Relaxed surfaces of Sc5As3 (Pnma)

Miller indices refer to the conventional cell with roughly a = 10.7 Å, b = 8.2 Å, c = 7.2 Å. A slab's termination, or an adsorbate's site, needn't be the most stable one. Unless it was free, the lattice is the bulk crystal's, which may come from another functional.

A (011) slab (24 As and 40 Sc atoms), relaxed in r2SCAN:
64
Lattice="10.7509 0 0 0 10.8949 0 0 0 24.9421" pbc="T T F"
As 3.51 3.884 7.571
As 1.865 9.332 7.571
Sc 2.283 1.157 7.721
Sc 3.093 6.604 7.721
As 10.555 1.901 7.894
As 5.572 7.349 7.894
Sc 5.331 2.004 8.171
Sc 0.045 7.452 8.171
Sc 0.811 4.315 8.316
Sc 4.564 9.762 8.316
Sc 6.036 4.922 8.922
Sc 10.09 10.37 8.922
Sc 8.574 2.828 9.339
Sc 7.552 8.275 9.339
As 7.166 0.237 9.386
As 8.96 5.684 9.386
As 3.521 1.03 10.144
As 1.854 6.477 10.144
Sc 3.128 3.87 10.331
Sc 2.247 9.318 10.331
Sc 0.743 1.867 10.538
Sc 4.632 7.314 10.538
Sc 6.108 2.42 11.098
Sc 10.018 7.867 11.098
Sc 0.058 4.713 11.274
Sc 5.317 10.161 11.274
As 5.191 4.929 11.563
As 0.184 10.376 11.563
Sc 7.757 5.384 11.916
Sc 8.369 10.832 11.916
As 8.912 2.782 12.055
As 7.214 8.23 12.055
As 1.839 3.296 12.887
As 3.537 8.743 12.887
Sc 2.993 0.693 13.026
Sc 2.382 6.141 13.026
As 5.559 1.149 13.379
As 10.567 6.596 13.379
Sc 10.693 1.364 13.669
Sc 5.434 6.812 13.669
Sc 4.643 3.658 13.844
Sc 0.733 9.106 13.844
Sc 10.008 4.211 14.404
Sc 6.119 9.659 14.404
Sc 7.623 2.207 14.611
Sc 8.504 7.655 14.611
As 7.23 5.048 14.798
As 8.897 10.496 14.798
As 1.79 0.394 15.556
Sc 2.177 3.25 15.603
As 3.585 5.841 15.556
Sc 3.199 8.698 15.603
Sc 4.715 1.155 16.02
Sc 0.661 6.603 16.02
Sc 9.94 1.763 16.626
Sc 6.187 7.21 16.626
Sc 5.42 4.074 16.771
Sc 10.706 9.521 16.771
As 0.196 4.177 17.048
As 5.179 9.624 17.048
Sc 8.468 4.921 17.221
Sc 7.658 10.368 17.221
As 7.241 2.193 17.371
As 8.885 7.641 17.371

A (011) slab with AsSc5 beyond the crystal's formula (46 As and 80 Sc atoms), relaxed in r2SCAN:
126
Lattice="10.8949 0 0 0 21.5018 0 0 0 24.9421" pbc="T T F"
As 3.88 7.203 7.548
As 9.33 8.863 7.537
As 3.862 18.069 7.589
As 9.428 19.718 7.616
Sc 6.595 7.628 7.699
Sc 1.159 8.446 7.692
Sc 6.577 18.459 7.741
As 7.338 5.149 7.91
As 1.899 10.937 7.856
As 7.355 15.986 7.885
Sc 1.242 19.324 7.901
Sc 7.446 10.684 8.132
Sc 1.996 5.392 8.177
Sc 1.99 16.211 8.175
Sc 7.479 21.467 8.222
Sc 9.756 6.167 8.294
Sc 4.311 9.916 8.274
Sc 9.769 17.004 8.323
Sc 4.332 20.734 8.386
Sc 4.911 4.655 8.928
Sc 10.367 11.402 8.883
Sc 4.92 15.501 8.908
Sc 10.404 0.647 9.029
As 5.686 12.549 9.338
Sc 2.827 12.936 9.293
Sc 8.279 13.974 9.301
As 5.685 1.803 9.423
Sc 2.791 2.09 9.391
Sc 8.287 3.177 9.365
As 0.24 3.542 9.371
As 0.238 14.351 9.363
As 1.02 7.214 10.115
As 6.468 8.879 10.108
As 1.036 17.969 10.194
As 6.471 19.667 10.178
Sc 3.865 7.604 10.307
Sc 9.31 8.493 10.298
Sc 3.866 18.401 10.36
Sc 9.328 19.27 10.373
Sc 7.31 6.109 10.544
Sc 1.867 9.999 10.498
Sc 7.311 16.894 10.537
Sc 1.867 20.808 10.577
Sc 7.875 11.492 11.039
Sc 7.872 0.731 11.144
Sc 2.417 4.618 11.104
Sc 2.418 15.401 11.093
Sc 4.71 10.693 11.222
Sc 10.169 5.422 11.256
Sc 10.162 16.19 11.278
Sc 4.696 21.46 11.306
As 10.378 10.556 11.522
As 4.921 5.544 11.556
As 4.925 16.317 11.556
As 10.373 21.302 11.647
Sc 10.841 2.367 11.933
Sc 10.817 13.122 11.878
Sc 5.386 13.749 11.872
Sc 5.392 2.988 11.954
As 2.78 12.586 12.013
As 8.229 14.293 12.027
As 2.785 1.856 12.107
As 8.235 3.538 12.079
As 3.292 8.895 12.835
As 8.738 7.213 12.863
As 8.744 17.96 12.915
As 3.297 19.667 12.929
Sc 0.686 7.762 12.988
Sc 6.132 8.384 13.009
Sc 0.692 18.504 13.07
Sc 6.155 19.13 13.064
As 6.599 10.95 13.295
As 6.595 0.195 13.42
As 1.156 5.207 13.386
As 1.152 15.935 13.386
Sc 1.382 10.792 13.636
Sc 1.367 0.058 13.72
Sc 6.804 5.329 13.686
Sc 6.811 16.063 13.664
Sc 3.66 6.132 13.838
Sc 9.1 10.02 13.798
Sc 3.66 16.852 13.849
Sc 9.097 20.76 13.903
Sc 4.211 0.752 14.444
Sc 9.663 4.642 14.398
Sc 4.211 11.445 14.365
Sc 9.662 15.359 14.405
Sc 7.663 2.258 14.644
Sc 2.213 3.147 14.635
Sc 7.644 12.983 14.569
Sc 2.212 13.851 14.582
As 5.042 14.284 14.748
As 10.504 1.872 14.835
As 5.058 3.537 14.827
As 10.502 12.586 14.765
As 0.393 8.948 15.519
As 5.838 7.209 15.571
Sc 8.686 7.574 15.577
Sc 3.286 8.661 15.551
As 5.84 17.901 15.579
Sc 8.694 18.278 15.641
Sc 3.251 19.316 15.649
As 0.392 19.704 15.604
Sc 6.568 10.104 15.913
Sc 1.167 6.096 16.014
Sc 1.158 16.751 16.034
Sc 6.606 20.851 16.059
Sc 7.217 4.584 16.648
Sc 1.745 11.518 16.556
Sc 7.204 15.249 16.62
Sc 1.767 0.835 16.668
Sc 9.493 10.786 16.72
Sc 9.527 0.067 16.81
Sc 4.081 5.359 16.765
Sc 4.087 16.042 16.767
As 9.635 5.602 17.032
Sc 4.836 12.929 17.041
As 9.618 16.267 17.057
As 4.178 21.316 17.086
Sc 4.918 2.305 17.25
Sc 10.377 3.122 17.244
Sc 10.396 13.793 17.201
As 7.545 12.534 17.326
As 7.642 1.888 17.405
As 2.198 3.548 17.395
As 2.216 14.184 17.353

A (011) slab with AsSc5 beyond the crystal's formula (22 As and 40 Sc atoms), relaxed in r2SCAN:
62
Lattice="10.7509 0 0 0 10.8949 0 0 0 24.9421" pbc="T T F"
As 3.476 3.857 7.564
As 1.811 9.418 7.582
Sc 3.076 6.568 7.718
Sc 2.228 1.235 7.86
As 5.55 7.346 7.902
Sc 5.33 1.985 8.176
Sc 0.054 7.472 8.184
Sc 0.792 4.319 8.345
Sc 4.524 9.763 8.301
Sc 6.064 4.911 8.914
Sc 10.115 10.405 8.986
Sc 7.553 8.292 9.33
As 7.197 0.244 9.354
Sc 8.644 2.798 9.361
As 8.939 5.69 9.377
As 1.85 6.461 10.14
As 3.557 1.027 10.165
Sc 3.122 3.86 10.332
Sc 2.243 9.322 10.337
Sc 0.705 1.87 10.521
Sc 4.616 7.306 10.542
Sc 6.12 2.413 11.101
Sc 10.016 7.884 11.088
Sc 0.039 4.691 11.255
Sc 5.325 10.166 11.266
As 5.202 4.919 11.547
As 0.214 10.381 11.605
Sc 7.76 5.393 11.913
Sc 8.396 10.827 11.898
As 8.896 2.785 12.075
As 7.211 8.235 12.053
As 1.855 3.293 12.867
As 3.54 8.737 12.889
Sc 2.991 0.684 13.029
Sc 2.355 6.145 13.044
As 10.537 6.591 13.337
As 5.549 1.159 13.395
Sc 10.712 1.387 13.687
Sc 5.425 6.806 13.676
Sc 4.631 3.664 13.841
Sc 0.735 9.089 13.854
Sc 10.045 4.208 14.421
Sc 6.135 9.667 14.4
Sc 7.629 2.218 14.61
Sc 8.508 7.651 14.605
As 7.194 5.051 14.778
As 8.901 10.511 14.802
As 1.812 0.388 15.565
Sc 2.107 3.28 15.581
As 3.554 5.834 15.588
Sc 3.198 8.681 15.612
Sc 4.687 1.166 16.028
Sc 0.636 6.568 15.956
Sc 9.959 1.759 16.597
Sc 6.227 7.209 16.641
Sc 5.421 4.093 16.766
Sc 10.697 9.501 16.758
As 5.201 9.627 17.04
Sc 8.522 4.842 17.082
Sc 7.675 10.405 17.224
As 7.275 2.221 17.378
As 8.94 7.555 17.36

A (011) slab with Sc2 beyond the crystal's formula (48 As and 82 Sc atoms), relaxed in r2SCAN:
130
Lattice="10.8949 0 0 0 21.5018 0 0 0 26.6372" pbc="T T F"
Sc 10.764 2.611 7.913
As 8.683 7.255 8.419
As 3.224 8.847 8.375
As 8.734 18.026 8.431
As 3.275 19.652 8.446
Sc 5.951 8.436 8.538
As 1.196 5.012 8.637
Sc 0.533 7.597 8.579
Sc 0.574 18.433 8.602
Sc 5.989 19.235 8.592
As 6.697 10.931 8.717
As 1.282 15.941 8.73
As 6.739 0.209 8.77
Sc 1.415 0.031 9.04
Sc 6.834 5.37 8.982
Sc 1.348 10.686 8.976
Sc 6.842 16.2 9.018
Sc 3.648 6.115 9.125
Sc 9.109 9.919 9.135
Sc 9.175 20.76 9.143
Sc 3.696 16.954 9.169
Sc 4.268 11.398 9.718
Sc 4.316 0.683 9.772
Sc 9.669 4.769 9.835
Sc 9.749 15.485 9.764
Sc 7.758 2.233 10.114
Sc 2.256 3.128 10.212
As 5.084 3.559 10.246
As 10.487 12.54 10.211
Sc 7.64 12.928 10.158
Sc 2.197 13.954 10.166
As 5.057 14.345 10.219
As 10.547 1.816 10.405
As 5.825 7.205 10.954
As 0.386 8.897 10.96
As 5.866 17.991 11.008
As 0.424 19.692 11.007
Sc 3.214 8.478 11.126
Sc 8.657 7.624 11.181
Sc 8.708 18.396 11.18
Sc 3.262 19.256 11.205
Sc 1.246 6.095 11.328
Sc 6.668 9.994 11.353
Sc 1.247 16.874 11.386
Sc 6.715 20.787 11.405
Sc 1.756 11.479 11.902
Sc 7.239 15.395 11.941
Sc 1.817 0.728 12.043
Sc 7.237 4.644 11.95
Sc 4.056 5.414 12.103
Sc 9.511 10.684 12.099
Sc 4.089 16.183 12.124
Sc 9.555 21.448 12.172
As 4.274 10.567 12.334
As 9.773 5.598 12.446
As 9.746 16.319 12.408
As 4.327 21.324 12.434
Sc 4.728 13.126 12.738
Sc 10.188 13.746 12.743
Sc 4.767 2.398 12.81
As 7.607 1.84 12.899
Sc 10.186 3.024 12.851
As 2.16 3.531 12.944
As 7.587 12.593 12.883
As 2.142 14.286 12.888
As 2.657 7.22 13.693
As 8.105 8.911 13.738
As 2.675 17.967 13.749
Sc 5.526 7.727 13.786
Sc 0.05 8.353 13.827
As 8.125 19.66 13.755
Sc 5.524 18.507 13.894
Sc 0.089 19.126 13.899
As 5.939 5.152 14.191
As 0.49 10.928 14.203
As 5.966 15.934 14.229
As 0.543 0.184 14.303
Sc 6.201 0.067 14.538
Sc 0.762 5.337 14.534
Sc 6.157 10.804 14.465
Sc 0.728 16.069 14.514
Sc 3 10.023 14.594
Sc 8.475 6.106 14.687
Sc 8.473 16.858 14.696
Sc 3.062 20.773 14.736
Sc 8.997 11.466 15.232
Sc 9.044 0.757 15.284
Sc 3.571 4.656 15.309
Sc 3.571 15.379 15.251
Sc 1.555 12.997 15.433
Sc 1.603 2.273 15.511
Sc 7.055 3.127 15.456
Sc 7.004 13.857 15.457
As 4.393 12.561 15.63
As 9.846 14.262 15.629
As 4.431 1.854 15.677
As 9.887 3.546 15.683
As 5.165 8.935 16.232
As 10.628 7.192 16.391
Sc 2.561 7.623 16.425
As 10.655 17.908 16.418
As 5.226 19.712 16.427
Sc 7.954 8.518 16.524
Sc 2.62 18.298 16.471
Sc 8.072 19.325 16.48
Sc 6.044 5.982 16.802
Sc 0.501 10.068 16.865
Sc 5.964 16.768 16.873
Sc 0.549 20.854 16.919
Sc 6.603 0.832 17.502
Sc 1.17 4.636 17.513
Sc 6.537 11.493 17.494
Sc 1.122 15.299 17.469
Sc 3.402 10.72 17.597
Sc 8.87 16.053 17.619
Sc 3.469 0.065 17.661
Sc 8.878 5.381 17.655
As 8.973 10.542 17.867
As 3.535 16.312 17.907
As 9.015 21.321 17.92
As 3.621 5.739 18
Sc 9.724 13.018 18.045
Sc 4.243 13.82 18.035
Sc 9.761 2.315 18.099
Sc 4.285 3.154 18.058
As 7.029 3.496 18.218
As 1.543 12.601 18.192
As 6.978 14.227 18.206
As 1.593 1.904 18.263
Sc 4.949 8.139 18.724

A (011) slab with AsSc5 beyond the crystal's formula (46 As and 80 Sc atoms), relaxed in r2SCAN:
126
Lattice="10.8949 0 0 0 21.5018 0 0 0 24.9421" pbc="T T F"
As 9.235 19.654 7.541
As 3.884 7.253 7.579
As 9.333 8.907 7.585
Sc 6.603 7.68 7.731
Sc 1.157 8.479 7.732
Sc 6.712 18.449 7.747
Sc 0.958 19.284 7.665
As 1.869 0.217 7.832
As 7.297 15.908 7.833
As 7.34 5.197 7.897
As 1.904 10.956 7.908
Sc 7.387 0.003 8.15
Sc 1.999 5.434 8.173
Sc 7.452 10.725 8.193
Sc 2.027 16.226 8.194
Sc 9.756 6.202 8.322
Sc 4.316 9.952 8.343
Sc 9.747 16.9 8.294
Sc 4.304 20.761 8.321
Sc 10.347 0.691 8.912
Sc 4.913 4.723 8.92
Sc 10.375 11.427 8.93
Sc 4.977 15.333 9.042
Sc 2.805 2.174 9.333
Sc 8.264 3.21 9.338
As 5.665 1.822 9.398
As 0.228 3.589 9.386
As 5.691 12.541 9.442
Sc 2.82 12.928 9.373
Sc 8.277 13.981 9.352
As 0.254 14.353 9.379
As 1.025 7.237 10.149
As 1.012 18.006 10.092
As 6.45 19.661 10.119
As 6.476 8.906 10.159
Sc 3.868 7.628 10.342
Sc 9.319 8.519 10.345
Sc 3.89 18.337 10.283
Sc 9.306 19.263 10.292
Sc 7.313 6.133 10.543
Sc 7.316 16.88 10.506
Sc 1.86 20.721 10.464
Sc 1.865 10.01 10.552
Sc 7.856 0.742 11.095
Sc 2.415 4.646 11.098
Sc 7.867 11.495 11.127
Sc 2.461 15.421 11.077
Sc 10.151 16.181 11.242
Sc 10.159 5.437 11.276
Sc 4.703 10.697 11.316
Sc 4.689 21.443 11.262
As 10.376 21.32 11.537
As 4.927 5.56 11.559
As 10.378 10.594 11.568
As 4.969 16.341 11.63
Sc 10.818 2.382 11.914
Sc 5.372 2.998 11.916
Sc 10.854 13.163 11.939
Sc 5.367 13.746 11.989
As 2.78 1.854 12.053
As 8.226 3.537 12.055
As 2.787 12.606 12.099
As 8.244 14.281 12.087
As 3.29 19.646 12.843
As 8.747 7.214 12.887
As 3.298 8.897 12.889
As 8.729 17.972 12.855
Sc 0.705 7.753 13.026
Sc 6.155 8.369 13.028
Sc 0.711 18.506 12.953
Sc 6.119 19.09 13.004
As 1.108 15.911 13.312
As 6.595 0.157 13.374
As 1.151 5.191 13.383
As 6.596 10.933 13.405
Sc 1.375 0.054 13.626
Sc 6.813 5.314 13.666
Sc 1.389 10.81 13.68
Sc 6.822 16.072 13.7
Sc 3.663 6.105 13.844
Sc 9.117 10.009 13.847
Sc 9.106 20.757 13.815
Sc 3.616 16.831 13.865
Sc 4.212 0.741 14.39
Sc 9.66 4.618 14.399
Sc 9.657 15.373 14.436
Sc 4.218 11.532 14.478
Sc 7.654 2.232 14.597
Sc 2.209 3.123 14.6
Sc 7.667 12.989 14.65
Sc 2.188 13.916 14.66
As 10.496 1.845 14.783
As 5.052 3.514 14.793
As 10.522 12.591 14.823
As 5.066 14.247 14.85
As 0.413 8.929 15.544
As 0.387 19.712 15.5
As 5.85 7.162 15.557
Sc 8.709 7.54 15.604
Sc 3.273 8.577 15.609
As 5.823 17.899 15.563
Sc 8.695 18.272 15.591
Sc 3.258 19.325 15.569
Sc 1.1 16.92 15.9
Sc 1.165 6.028 16.023
Sc 6.626 10.06 16.031
Sc 6.598 20.826 16.012
Sc 1.762 0.799 16.6
Sc 7.216 4.549 16.62
Sc 1.774 11.492 16.621
Sc 7.226 15.353 16.648
Sc 9.521 0.026 16.749
Sc 4.051 16.027 16.748
Sc 4.079 5.317 16.769
Sc 9.586 10.748 16.792
As 9.633 5.554 17.045
As 4.174 21.296 17.034
As 4.208 10.534 17.11
As 9.676 16.345 17.109
Sc 4.921 2.271 17.211
Sc 10.37 3.071 17.211
Sc 10.261 13.804 17.195
Sc 5.119 12.969 17.277
As 7.64 1.844 17.357
As 2.194 3.498 17.363
As 7.738 12.599 17.401

A (011) slab with As2Sc10 beyond the crystal's formula (44 As and 80 Sc atoms), relaxed in r2SCAN:
124
Lattice="10.8949 0 0 0 21.5018 0 0 0 24.9421" pbc="T T F"
As 9.232 19.628 7.502
As 3.855 7.341 7.598
As 9.43 8.994 7.636
Sc 0.961 19.263 7.631
Sc 6.715 18.422 7.719
As 1.866 0.209 7.79
Sc 6.568 7.732 7.752
As 7.348 5.259 7.889
Sc 1.242 8.596 7.92
As 7.284 15.873 7.852
Sc 7.383 21.486 8.108
Sc 1.984 5.478 8.178
Sc 7.483 10.74 8.247
Sc 2.017 16.187 8.189
Sc 9.764 6.275 8.329
Sc 9.743 16.876 8.273
Sc 4.297 20.74 8.275
Sc 4.334 10.003 8.418
Sc 10.344 0.683 8.869
Sc 4.91 4.765 8.905
Sc 10.412 11.416 9.045
Sc 4.96 15.269 9.042
As 5.665 1.828 9.343
Sc 2.802 2.185 9.283
Sc 8.266 3.239 9.299
As 0.229 3.609 9.36
Sc 2.784 12.843 9.434
Sc 8.286 13.956 9.382
As 0.258 14.31 9.365
As 5.698 12.544 9.486
As 0.998 17.987 10.057
As 6.441 19.645 10.076
As 1.032 7.228 10.204
As 6.472 8.928 10.196
Sc 3.883 18.317 10.256
Sc 9.299 19.254 10.253
Sc 3.868 7.659 10.371
Sc 9.335 8.537 10.391
Sc 1.859 20.709 10.417
Sc 7.308 6.161 10.542
Sc 7.311 16.871 10.507
Sc 1.865 10.057 10.601
Sc 7.865 0.752 11.03
Sc 2.415 4.656 11.091
Sc 2.46 15.395 11.083
Sc 7.873 11.492 11.179
Sc 10.159 16.168 11.226
Sc 4.686 21.444 11.206
Sc 10.159 5.443 11.282
Sc 4.688 10.714 11.357
As 10.378 21.309 11.492
As 4.924 5.569 11.554
As 4.965 16.326 11.622
As 10.374 10.582 11.66
Sc 10.803 2.372 11.872
Sc 5.373 3.004 11.864
As 2.778 1.851 12.006
As 8.225 3.542 12.025
Sc 10.865 13.15 11.961
Sc 5.379 13.742 12.03
As 8.251 14.283 12.114
As 2.793 12.627 12.158
As 8.722 17.97 12.828
As 3.285 19.626 12.784
As 8.748 7.209 12.917
As 3.299 8.9 12.936
Sc 0.699 18.511 12.912
Sc 6.108 19.102 12.981
Sc 0.704 7.747 13.078
Sc 6.17 8.379 13.071
As 6.599 0.169 13.282
As 1.113 15.926 13.32
As 1.154 5.181 13.388
As 6.594 10.944 13.45
Sc 1.39 0.037 13.585
Sc 6.813 5.307 13.66
Sc 1.391 10.809 13.736
Sc 6.813 16.085 13.716
Sc 9.1 20.76 13.763
Sc 3.663 6.095 13.851
Sc 9.107 9.999 13.912
Sc 3.618 16.857 13.859
Sc 4.212 0.694 14.341
Sc 9.664 4.59 14.4
Sc 9.662 15.382 14.435
Sc 4.219 11.543 14.525
Sc 7.638 2.214 14.551
Sc 2.209 3.092 14.571
As 10.5 1.822 14.746
As 5.045 3.523 14.738
Sc 7.673 12.998 14.689
Sc 2.194 13.936 14.686
As 10.532 12.608 14.866
As 5.08 14.266 14.885
Sc 3.294 19.41 15.509
As 0.38 19.709 15.456
As 5.849 7.142 15.582
Sc 8.707 7.512 15.644
As 0.413 8.923 15.599
As 5.82 17.943 15.577
Sc 8.686 18.297 15.56
Sc 3.276 8.566 15.659
Sc 1.117 16.984 15.9
Sc 6.561 20.837 15.897
Sc 1.168 5.986 16.037
Sc 6.628 10.067 16.073
Sc 1.744 0.748 16.524
Sc 7.209 4.476 16.613
Sc 9.489 0.011 16.695
Sc 1.781 11.512 16.668
Sc 7.229 15.377 16.669
Sc 4.093 5.272 16.764
Sc 9.59 10.767 16.834
Sc 4.061 16.065 16.753
Sc 4.836 2.155 17.022
As 9.624 5.492 17.053
As 9.689 16.379 17.09
Sc 10.405 3.019 17.191
As 4.212 10.541 17.152
Sc 10.258 13.831 17.223
As 7.542 1.757 17.306
As 2.222 3.41 17.344
Sc 5.117 12.989 17.311
As 7.74 12.625 17.44

A (011) slab (24 As and 40 Sc atoms), relaxed in r2SCAN:
64
Lattice="10.7509 0 0 0 10.8949 0 0 0 25.1447" pbc="T T F"
As 3.516 1.086 7.618
As 1.86 6.533 7.618
Sc 3.047 3.927 8.007
Sc 2.329 9.374 8.007
Sc 0.898 1.658 8.191
Sc 4.477 7.105 8.191
Sc 6.213 2.249 8.403
Sc 9.913 7.697 8.403
Sc 0.037 4.67 8.559
Sc 5.338 10.118 8.559
As 5.484 4.727 8.656
As 10.643 10.175 8.656
As 8.96 2.745 9.391
As 7.167 8.193 9.391
Sc 7.883 5.354 9.563
Sc 8.244 10.801 9.563
Sc 3.106 0.805 10.437
As 1.831 3.351 10.365
Sc 2.27 6.252 10.437
As 3.544 8.798 10.365
As 5.707 1.103 10.706
As 10.419 6.55 10.706
Sc 10.701 1.309 11.063
Sc 4.655 3.685 11.089
Sc 5.425 6.756 11.063
Sc 0.721 9.133 11.089
Sc 10.099 4.163 11.838
Sc 6.027 9.61 11.838
Sc 7.688 2.262 12.016
Sc 8.439 7.709 12.016
As 7.224 5.043 12.244
As 8.902 10.491 12.244
As 1.849 0.404 12.9
As 3.527 5.852 12.9
Sc 2.312 3.186 13.128
Sc 3.063 8.633 13.128
Sc 4.724 1.285 13.306
Sc 0.652 6.732 13.306
Sc 10.03 1.762 14.056
Sc 5.326 4.139 14.082
Sc 6.096 7.209 14.056
Sc 0.05 9.586 14.082
As 0.331 4.345 14.438
As 5.044 9.792 14.438
Sc 8.481 4.643 14.708
Sc 7.645 10.09 14.708
As 7.207 2.097 14.78
As 8.92 7.544 14.78
Sc 2.507 0.094 15.582
Sc 2.868 5.541 15.582
As 3.584 2.702 15.753
As 1.791 8.15 15.753
As 0.108 0.72 16.489
As 5.267 6.168 16.489
Sc 5.413 0.777 16.586
Sc 10.714 6.225 16.586
Sc 0.838 3.198 16.742
Sc 4.537 8.646 16.742
Sc 6.274 3.79 16.954
Sc 9.852 9.237 16.954
Sc 8.422 1.521 17.138
Sc 7.704 6.968 17.138
As 8.891 4.361 17.527
As 7.235 9.809 17.527

A (011) slab with As2Sc4 beyond the crystal's formula (50 As and 84 Sc atoms), relaxed in r2SCAN:
134
Lattice="10.8949 0 0 0 21.5018 0 0 0 28.1091" pbc="T T F"
Sc 9.867 5.411 7.638
As 8.408 3.485 8.433
Sc 10.863 2.488 8.5
As 8.764 7.295 9.107
As 3.252 8.909 9.13
As 8.721 18.002 9.148
As 1.128 5.051 9.238
Sc 5.935 8.459 9.25
As 3.25 19.631 9.167
Sc 0.56 18.409 9.318
Sc 5.956 19.182 9.292
Sc 0.661 7.732 9.402
As 6.688 0.131 9.534
As 6.72 10.937 9.462
As 1.274 15.922 9.461
Sc 6.845 5.328 9.692
Sc 3.64 6.14 9.84
Sc 1.374 10.739 9.754
Sc 6.835 16.176 9.754
Sc 9.146 20.729 9.845
Sc 1.396 21.484 9.817
Sc 9.148 9.981 9.897
Sc 3.685 16.931 9.904
Sc 4.275 0.702 10.463
Sc 4.295 11.428 10.479
Sc 9.745 15.476 10.507
Sc 9.697 4.684 10.681
Sc 7.692 2.216 10.792
Sc 2.228 3.183 10.939
Sc 7.647 12.923 10.924
Sc 2.202 13.958 10.922
As 5.075 3.55 10.967
As 10.495 12.552 10.983
As 5.061 14.334 10.971
As 10.543 1.829 11.099
As 5.839 7.211 11.662
As 0.409 8.942 11.749
As 5.853 17.982 11.731
As 0.403 19.669 11.734
Sc 8.699 7.629 11.91
Sc 3.238 8.488 11.881
Sc 8.699 18.383 11.902
Sc 3.245 19.251 11.93
Sc 1.269 6.083 12.046
Sc 6.688 9.975 12.093
Sc 1.242 16.867 12.117
Sc 6.69 20.752 12.135
Sc 7.254 4.653 12.672
Sc 1.777 11.492 12.688
Sc 7.241 15.395 12.681
Sc 1.794 0.747 12.766
Sc 4.062 5.406 12.811
Sc 9.521 10.694 12.875
Sc 4.083 16.178 12.857
Sc 9.535 21.452 12.874
As 4.299 10.573 13.092
As 9.748 16.324 13.147
As 4.304 21.338 13.124
As 9.794 5.625 13.217
Sc 4.754 2.408 13.522
Sc 4.74 13.134 13.504
Sc 10.19 13.759 13.497
As 7.602 1.838 13.621
Sc 10.166 3.032 13.591
As 7.594 12.602 13.644
As 2.148 14.284 13.641
As 2.156 3.532 13.683
As 2.661 7.219 14.426
Sc 5.546 7.718 14.518
As 8.11 8.913 14.488
As 2.669 17.969 14.468
As 8.118 19.651 14.465
Sc 0.063 8.343 14.588
Sc 5.523 18.494 14.612
Sc 0.077 19.119 14.605
As 5.919 5.126 14.892
As 0.518 0.177 15.017
As 0.513 10.914 14.985
As 5.965 15.929 14.962
Sc 6.191 0.057 15.234
Sc 6.177 10.8 15.235
Sc 0.755 5.345 15.299
Sc 3.023 10.004 15.343
Sc 0.734 16.074 15.252
Sc 8.458 6.098 15.437
Sc 8.471 16.858 15.429
Sc 3.041 20.76 15.421
Sc 9.024 0.776 16.016
Sc 9.022 11.501 15.974
Sc 3.575 15.385 15.993
Sc 3.548 4.668 16.063
Sc 1.58 2.263 16.228
Sc 7.013 3.122 16.199
Sc 1.572 13.001 16.179
Sc 7.014 13.87 16.208
As 4.409 1.809 16.36
As 9.873 3.539 16.447
As 4.414 12.584 16.375
As 9.859 14.271 16.378
As 5.169 8.922 17.01
As 10.637 7.201 17.143
As 10.651 17.919 17.138
As 5.217 19.701 17.126
Sc 2.589 7.568 17.17
Sc 2.615 18.295 17.187
Sc 8.065 19.33 17.186
Sc 8.02 8.535 17.317
Sc 6.016 6.066 17.428
Sc 0.542 10.049 17.646
Sc 5.967 16.777 17.602
Sc 0.522 20.825 17.63
Sc 6.564 0.769 18.213
Sc 1.132 15.321 18.206
Sc 1.177 4.611 18.269
Sc 3.421 10.769 18.292
Sc 6.566 11.524 18.264
Sc 3.443 0.012 18.355
Sc 8.867 5.423 18.417
Sc 8.877 16.076 18.355
As 9.024 10.62 18.575
As 3.543 16.331 18.648
As 8.992 21.315 18.647
Sc 4.157 3.019 18.707
Sc 9.756 13.071 18.817
Sc 4.257 13.844 18.791
Sc 9.777 2.291 18.859
As 3.689 5.7 18.871
As 1.567 12.622 18.942
As 1.565 1.842 18.979
As 6.948 3.456 19.002
As 6.991 14.25 18.961
Sc 4.849 8.263 19.609
As 7.304 7.266 19.676
Sc 5.845 5.34 20.472
